Relaxed structures from a DFT study of gaseous Ge(OH)(Me-amd); name: (N,N'-dimethylacetamidinato)(hydroxo)germanium

They can include metastable forms and fragments. An ion may have rearranged or come apart. Learned potentials proposed many of the starting structures.

The neutral form of Ge(OH)(Me-amd) (4 C, 1 Ge, 10 H, 2 N and 1 O atoms, singlet), relaxed in ωB97X-D3(BJ):
18
pbc="F F F"
Ge 0.796 0.317 2.123
O 1.523 1.967 2.018
H 1.435 2.356 1.141
C 2.121 -1.109 -0.53
N 1.157 -0.309 0.189
C -0.106 -0.13 -0.167
C -0.755 -0.677 -1.405
N -0.743 0.559 0.771
C -2.166 0.804 0.778
H 1.823 -2.169 -0.619
H 2.309 -0.716 -1.544
H 3.077 -1.078 0.014
H -0.01 -0.972 -2.156
H -1.355 -1.563 -1.144
H -1.435 0.067 -1.845
H -2.489 1.385 -0.104
H -2.763 -0.126 0.811
H -2.419 1.394 1.67

The cation of Ge(OH)(Me-amd) (4 C, 1 Ge, 10 H, 2 N and 1 O atoms, charge +1, doublet), relaxed in ωB97X-D3(BJ):
18
pbc="F F F"
Ge 1.125 -1.059 -1.273
O 0.643 -0.804 -2.93
H 1.165 -1.229 -3.626
C -1.506 -1.955 0.261
N -0.391 -1.1 -0.115
C -0.075 0.097 0.384
C -0.851 0.826 1.423
N 1.021 0.545 -0.232
C 1.72 1.803 -0.017
H -2.454 -1.398 0.212
H -1.566 -2.786 -0.453
H -1.372 -2.37 1.271
H -1.261 0.124 2.161
H -0.231 1.578 1.927
H -1.696 1.34 0.935
H 2.529 1.883 -0.754
H 2.162 1.849 0.99
H 1.041 2.656 -0.164

The anion of Ge(OH)(Me-amd) (4 C, 1 Ge, 10 H, 2 N and 1 O atoms, charge -1, doublet), relaxed in ωB97X-D3(BJ):
18
pbc="F F F"
Ge -0.284 -1.724 2.34
O -2.057 -1.803 1.714
H -2.316 -0.91 1.458
C 0.44 1.119 -2.168
N 0.515 1.071 -0.725
C 0.201 -0.045 -0.132
C -0.222 -1.285 -0.896
N 0.242 -0.153 1.219
C 0.71 1.027 1.922
H 1.171 0.452 -2.673
H -0.56 0.856 -2.575
H 0.662 2.145 -2.509
H 0.486 -1.483 -1.717
H -0.272 -2.164 -0.242
H -1.219 -1.139 -1.344
H 1.711 1.338 1.573
H 0.043 1.894 1.758
H 0.748 0.803 2.999

The neutral form of Ge(Me-amd) (4 C, 1 Ge, 9 H and 2 N atoms, doublet), relaxed in ωB97X-D3(BJ):
16
pbc="F F F"
Ge 0.826 1.645 -1.76
C -1.932 -0.067 -1.561
N -0.641 0.419 -1.14
C 0.009 0.063 -0.036
C -0.453 -0.93 0.985
N 1.166 0.719 -0.01
C 2.178 0.592 1.008
H -2.73 0.183 -0.838
H -1.938 -1.16 -1.72
H -2.194 0.408 -2.517
H -0.166 -0.611 1.998
H -1.543 -1.06 0.949
H 0.016 -1.911 0.798
H 3.021 1.252 0.755
H 1.81 0.894 2.005
H 2.573 -0.437 1.084

The cation of Ge(Me-amd) (4 C, 1 Ge, 9 H and 2 N atoms, charge +1, singlet), relaxed in ωB97X-D3(BJ):
16
pbc="F F F"
Ge 0.802 1.582 -1.679
C -1.95 -0.05 -1.588
N -0.644 0.41 -1.137
C 0.003 0.042 -0.026
C -0.463 -0.936 0.988
N 1.172 0.695 -0.002
C 2.202 0.597 1.023
H -2.741 0.236 -0.877
H -1.962 -1.141 -1.731
H -2.173 0.423 -2.553
H -0.182 -0.608 1.998
H -1.548 -1.09 0.931
H 0.038 -1.901 0.798
H 3.057 1.216 0.723
H 1.836 0.966 1.994
H 2.553 -0.44 1.136

The anion of Ge(Me-amd) (4 C, 1 Ge, 9 H and 2 N atoms, charge -1, triplet), relaxed in ωB97X-D3(BJ):
16
pbc="F F F"
Ge 0.79 1.507 2.419
C -0.593 -0.031 -1.936
N -0.959 -0.723 -0.715
C -0.488 -0.337 0.434
C -1.206 -0.896 1.648
N 0.551 0.501 0.719
C 1.66 0.62 -0.212
H 0.348 -0.385 -2.399
H -0.502 1.063 -1.798
H -1.391 -0.202 -2.681
H -0.495 -1.343 2.36
H -1.717 -0.081 2.185
H -1.948 -1.637 1.318
H 2.561 0.885 0.365
H 1.857 -0.34 -0.72
H 1.533 1.399 -0.986
